Relaxed structures: AgCu2VSe4

One point defect at a time was put into AgCu2VSe4: Ag-on-V antisite; Ag-on-Cu antisite; Ag vacancy. The perfect cell has 32 atoms. Its lattice was held, and the atoms relaxed.

AgCu2VSe4 (P-42m), relaxed in r2SCAN+rVV10:
{"group": "P-42m", "cell": {"a": 5.564, "c": 6.005}, "sites": [["Ag", "1a", 0, 0, 0], ["Cu", "2f", 0, 0.5, 0.5], ["Se", "4n", 0.2494, 0.2494, 0.2803], ["V", "1c", 0, 0, 0.5]]}

A neutral Ag-on-V antisite in AgCu2VSe4 (P-42m), 32-atom cell, spin-polarized, relaxed in r2SCAN:
{"group": "I-42m", "cell": {"a": 11.223, "c": 12.161}, "sites": [["Ag", "2b", 0, 0, 0.5], ["Ag", "4d", 0, 0.5, 0.25], ["Ag", "4e", 0, 0, 0.2569], ["Cu", "8f", 0, 0.2501, 0], ["Cu", "8g", 0, 0.2456, 0.5], ["Se", "8i", 0.1224, 0.1224, 0.1091], ["Se", "8i", 0.137, 0.137, 0.6171], ["Se", "16j", 0.1228, 0.376, 0.3924], ["V", "2a", 0, 0, 0], ["V", "4c", 0, 0.5, 0]]}

A neutral Ag-on-V antisite in AgCu2VSe4 (P-42m), 32-atom cell, spin-polarized, relaxed in PBEsol (doubtful):
{"group": "I-42m", "cell": {"a": 11.093, "c": 11.904}, "sites": [["Ag", "2b", 0, 0, 0.5], ["Ag", "4d", 0, 0.5, 0.25], ["Ag", "4e", 0, 0, 0.2542], ["Cu", "8f", 0, 0.2496, 0], ["Cu", "8g", 0, 0.2478, 0.5], ["Se", "8i", 0.1246, 0.1246, 0.1116], ["Se", "8i", 0.1368, 0.1368, 0.6185], ["Se", "16j", 0.1245, 0.3743, 0.3902], ["V", "2a", 0, 0, 0], ["V", "4c", 0, 0.5, 0]]}

A neutral Ag-on-V antisite in AgCu2VSe4 (P-42m), 32-atom cell, spin-polarized, relaxed in r2SCAN+rVV10:
{"group": "I-42m", "cell": {"a": 11.129, "c": 12.011}, "sites": [["Ag", "2b", 0, 0, 0.5], ["Ag", "4d", 0, 0.5, 0.25], ["Ag", "4e", 0, 0, 0.2566], ["Cu", "8f", 0, 0.25, 0], ["Cu", "8g", 0, 0.245, 0.5], ["Se", "8i", 0.1238, 0.1238, 0.1108], ["Se", "8i", 0.1387, 0.1387, 0.6194], ["Se", "16j", 0.1241, 0.3744, 0.3909], ["V", "2a", 0, 0, 0], ["V", "4c", 0, 0.5, 0]]}

A neutral Ag-on-Cu antisite in AgCu2VSe4 (P-42m), 32-atom cell, relaxed in r2SCAN:
{"group": "I222", "cell": {"a": 11.223, "b": 11.223, "c": 12.161}, "sites": [["Ag", "2d", 0, 0.5, 0], ["Ag", "8k", 0.0038, 0.2422, 0.7477], ["Cu", "2a", 0, 0, 0], ["Cu", "2b", 0, 0.5, 0.5], ["Cu", "2c", 0, 0, 0.5], ["Cu", "8k", 0.2484, 0.257, 0.4985], ["Se", "8k", 0.1215, 0.3748, 0.6097], ["Se", "8k", 0.1249, 0.1267, 0.3936], ["Se", "8k", 0.125, 0.1213, 0.8906], ["Se", "8k", 0.1277, 0.3579, 0.1135], ["V", "4g", 0, 0.2434, 0], ["V", "4h", 0, 0.2506, 0.5]]}

A neutral Ag-on-Cu antisite in AgCu2VSe4 (P-42m), 32-atom cell, relaxed in PBEsol:
{"group": "I222", "cell": {"a": 11.093, "b": 11.093, "c": 11.904}, "sites": [["Ag", "2d", 0, 0.5, 0], ["Ag", "8k", 0.0031, 0.2427, 0.748], ["Cu", "2a", 0, 0, 0], ["Cu", "2b", 0, 0.5, 0.5], ["Cu", "2c", 0, 0, 0.5], ["Cu", "8k", 0.2484, 0.2568, 0.4984], ["Se", "8k", 0.123, 0.3762, 0.6121], ["Se", "8k", 0.1265, 0.12, 0.8882], ["Se", "8k", 0.1265, 0.125, 0.3914], ["Se", "8k", 0.1295, 0.3604, 0.1156], ["V", "4g", 0, 0.2439, 0], ["V", "4h", 0, 0.2505, 0.5]]}

A neutral Ag-on-Cu antisite in AgCu2VSe4 (P-42m), 32-atom cell, relaxed in r2SCAN+rVV10:
{"group": "I222", "cell": {"a": 11.129, "b": 11.129, "c": 12.011}, "sites": [["Ag", "2d", 0, 0.5, 0], ["Ag", "8k", 0.004, 0.242, 0.7478], ["Cu", "2a", 0, 0, 0], ["Cu", "2b", 0, 0.5, 0.5], ["Cu", "2c", 0, 0, 0.5], ["Cu", "8k", 0.2484, 0.257, 0.4984], ["Se", "8k", 0.1227, 0.3762, 0.6114], ["Se", "8k", 0.1264, 0.1253, 0.3921], ["Se", "8k", 0.1265, 0.1199, 0.8891], ["Se", "8k", 0.1292, 0.3594, 0.1152], ["V", "4g", 0, 0.2435, 0], ["V", "4h", 0, 0.2506, 0.5]]}

A neutral Ag vacancy in AgCu2VSe4 (P-42m), 32-atom cell, relaxed in r2SCAN:
{"group": "I-42m", "cell": {"a": 11.223, "c": 12.161}, "sites": [["Ag", "2b", 0, 0, 0.5], ["Ag", "4c", 0, 0.5, 0], ["Cu", "16j", 0.0031, 0.2479, 0.7517], ["Se", "8i", 0.115, 0.115, 0.8639], ["Se", "8i", 0.124, 0.124, 0.3588], ["Se", "16j", 0.1226, 0.3761, 0.1427], ["V", "4d", 0, 0.5, 0.25], ["V", "4e", 0, 0, 0.2514]]}

A neutral Ag vacancy in AgCu2VSe4 (P-42m), 32-atom cell, relaxed in PBEsol:
{"group": "I-42m", "cell": {"a": 11.093, "c": 11.904}, "sites": [["Ag", "2b", 0, 0, 0.5], ["Ag", "4c", 0, 0.5, 0], ["Cu", "16j", 0.0031, 0.2477, 0.7521], ["Se", "8i", 0.1153, 0.1153, 0.8675], ["Se", "8i", 0.1256, 0.1256, 0.3608], ["Se", "16j", 0.1242, 0.3746, 0.1406], ["V", "4d", 0, 0.5, 0.25], ["V", "4e", 0, 0, 0.2516]]}

A neutral Ag vacancy in AgCu2VSe4 (P-42m), 32-atom cell, relaxed in r2SCAN+rVV10:
{"group": "I-42m", "cell": {"a": 11.129, "c": 12.011}, "sites": [["Ag", "2b", 0, 0, 0.5], ["Ag", "4c", 0, 0.5, 0], ["Cu", "16j", 0.0036, 0.2476, 0.7537], ["Se", "8i", 0.1153, 0.1153, 0.869], ["Se", "8i", 0.1249, 0.1249, 0.3585], ["Se", "16j", 0.1246, 0.3754, 0.1414], ["V", "4d", 0, 0.5, 0.25], ["V", "4e", 0, 0, 0.249]]}
